Relaxed surfaces of Os3Ir (P63/mmc)

Miller indices refer to the conventional cell with roughly a = 5.5 Å, c = 4.3 Å. A slab's termination, or an adsorbate's site, needn't be the most stable one. Unless it was free, the lattice is the bulk crystal's, which may come from another functional.

A (0001) slab (6 Ir and 18 Os atoms), relaxed in r2SCAN:
24
Lattice="5.4747 0 0 -2.7374 4.7412 0 0 0 25.1966" pbc="T T F"
Os 1.3 0.751 7.243
Os 4.175 0.751 7.243
Ir 0 3.161 7.222
Os 2.737 3.24 7.243
Os 0 1.592 9.329
Os -1.358 3.945 9.329
Os 1.358 3.945 9.329
Ir 2.737 1.58 9.355
Os 1.358 0.784 11.498
Os 4.117 0.784 11.498
Ir 0 3.161 11.52
Os 2.737 3.173 11.498
Os 0 1.568 13.698
Ir 2.737 1.58 13.676
Os -1.38 3.957 13.698
Os 1.38 3.957 13.698
Ir 0 3.161 15.841
Os 1.379 0.796 15.867
Os 4.096 0.796 15.867
Os 2.737 3.149 15.867
Os 0 1.501 17.953
Ir 2.737 1.58 17.974
Os -1.437 3.991 17.953
Os 1.437 3.991 17.953

A (10-10) slab (6 Ir and 18 Os atoms), relaxed in r2SCAN:
24
Lattice="4.3266 0 0 0 5.4747 0 0 0 27.0233" pbc="T T F"
Ir 3.245 0 7.328
Os 3.245 2.737 7.34
Os 1.082 1.38 7.955
Os 1.082 4.094 7.955
Os 3.245 1.359 9.558
Os 3.245 4.116 9.558
Os 1.082 2.737 10.308
Ir 1.082 0 10.363
Os 3.245 0 11.948
Ir 3.245 2.737 11.923
Os 1.082 1.365 12.715
Os 1.082 4.11 12.715
Os 3.245 1.365 14.308
Os 3.245 4.11 14.308
Os 1.082 0 15.075
Ir 1.082 2.737 15.101
Ir 3.245 0 16.661
Os 3.245 2.737 16.715
Os 1.082 1.359 17.465
Os 1.082 4.116 17.465
Os 3.245 1.38 19.069
Os 3.245 4.094 19.069
Ir 1.082 0 19.695
Os 1.082 2.737 19.683

A (20-21) slab (10 Ir and 30 Os atoms), relaxed in r2SCAN:
40
Lattice="5.4747 0 0 2.7374 9.867 0 0 0 23.0482" pbc="T T F"
Ir 2.737 0.193 7.296
Os 5.475 0.229 7.299
Os 4.12 5.122 7.301
Os 6.83 5.122 7.301
Os 1.363 2.428 7.577
Os 4.111 2.428 7.577
Os 5.474 7.335 7.579
Ir 2.737 7.371 7.569
Os 5.475 3.998 9.234
Os 4.111 8.928 9.244
Os 6.838 8.928 9.244
Ir 2.737 4.002 9.296
Os 2.737 1.351 9.599
Ir 5.475 1.352 9.625
Os 4.097 6.273 9.586
Os 6.852 6.273 9.586
Os 5.475 7.78 11.322
Os 1.384 2.834 11.363
Os 4.091 2.834 11.363
Ir 2.738 7.773 11.358
Os 1.384 0.199 11.685
Os 4.091 0.198 11.685
Os 2.737 5.12 11.726
Ir 5.474 5.126 11.69
Os 2.738 1.681 13.449
Ir 5.475 1.68 13.423
Os 4.115 6.626 13.462
Os 6.835 6.626 13.462
Os 1.374 3.971 13.805
Os 4.101 3.971 13.805
Os 2.737 8.901 13.814
Ir 5.475 8.897 13.752
Os 1.364 0.604 15.471
Os 4.112 0.604 15.471
Ir 5.475 5.528 15.479
Os 2.738 5.565 15.47
Os 5.474 2.803 15.749
Os 4.092 7.778 15.747
Os 6.857 7.777 15.747
Ir 2.737 2.839 15.752

A (30-31) slab (14 Ir and 42 Os atoms), relaxed in r2SCAN:
56
Lattice="5.4747 0 0 2.7374 13.8187 0 0 0 24.0291" pbc="T T F"
Os 2.738 1.897 7.318
Ir 5.475 1.916 7.306
Os 4.126 13.479 7.305
Os 6.824 13.479 7.305
Ir 2.738 8.614 8.037
Os 5.475 8.645 8.034
Os 4.112 10.857 7.973
Os 6.838 10.857 7.973
Os 1.377 3.742 8.657
Os 4.098 3.742 8.657
Os 2.737 5.974 8.726
Ir 5.475 6.001 8.711
Os 1.356 1.124 9.402
Os 4.12 1.124 9.401
Ir 2.738 12.657 9.439
Os 5.475 12.656 9.38
Os 4.106 7.789 10.129
Os 6.843 7.789 10.129
Os 2.737 10.097 10.145
Ir 5.475 10.108 10.163
Os 2.737 2.929 10.832
Ir 5.475 2.921 10.92
Os 1.375 5.243 10.881
Os 4.1 5.243 10.881
Ir 2.738 0.345 11.633
Os 5.475 0.341 11.665
Os 4.094 11.846 11.659
Os 6.856 11.846 11.658
Os 2.737 6.971 12.364
Ir 5.474 6.966 12.396
Os 4.094 9.285 12.371
Os 6.855 9.285 12.37
Os 1.362 2.069 13.148
Os 4.113 2.069 13.148
Ir 2.737 4.391 13.109
Os 5.475 4.383 13.197
Os 2.737 11.033 13.884
Ir 5.475 11.023 13.866
Os 4.106 13.342 13.9
Os 6.843 13.341 13.9
Os 1.382 6.188 14.628
Os 4.092 6.188 14.628
Ir 2.737 8.474 14.59
Os 5.475 8.475 14.649
Ir 2.738 1.311 15.318
Os 5.475 1.338 15.303
Os 1.361 3.57 15.372
Os 4.114 3.57 15.372
Ir 2.737 12.517 15.992
Os 5.474 12.486 15.995
Os 4.112 10.273 16.056
Os 6.838 10.273 16.056
Ir 2.737 5.396 16.724
Os 5.474 5.414 16.711
Os 4.126 7.651 16.724
Os 6.824 7.651 16.724
